Relaxed crystal structures

LiF (P-6m2), relaxed in r2SCAN:
{"group": "P-6m2", "cell": {"a": 2.751, "c": 2.531}, "sites": [["Li", "1a", 0, 0, 0], ["F", "1d", "1/3", "2/3", 0.5]]}

LiF (P-6m2), relaxed in r2SCAN:
{"group": "P-6m2", "cell": {"a": 2.79, "c": 14.183}, "sites": [["F", "1a", 0, 0, 0], ["F", "2h", "1/3", "2/3", 0.1658], ["F", "2i", "2/3", "1/3", 0.3316], ["F", "1d", "1/3", "2/3", 0.5], ["Li", "2i", "2/3", "1/3", 0.0845], ["Li", "2g", 0, 0, 0.247], ["Li", "2g", 0, 0, 0.4157]]}

LiF (P-6m2), relaxed in r2SCAN:
{"group": "P-6m2", "cell": {"a": 2.802, "c": 23.404}, "sites": [["F", "1a", 0, 0, 0], ["F", "2h", "1/3", "2/3", 0.1003], ["F", "2i", "2/3", "1/3", 0.199], ["F", "2g", 0, 0, 0.2994], ["F", "2i", "2/3", "1/3", 0.3997], ["F", "1d", "1/3", "2/3", 0.5], ["Li", "2i", "2/3", "1/3", 0.0512], ["Li", "2g", 0, 0, 0.1497], ["Li", "2h", "1/3", "2/3", 0.2482], ["Li", "2h", "1/3", "2/3", 0.3505], ["Li", "2g", 0, 0, 0.4488]]}
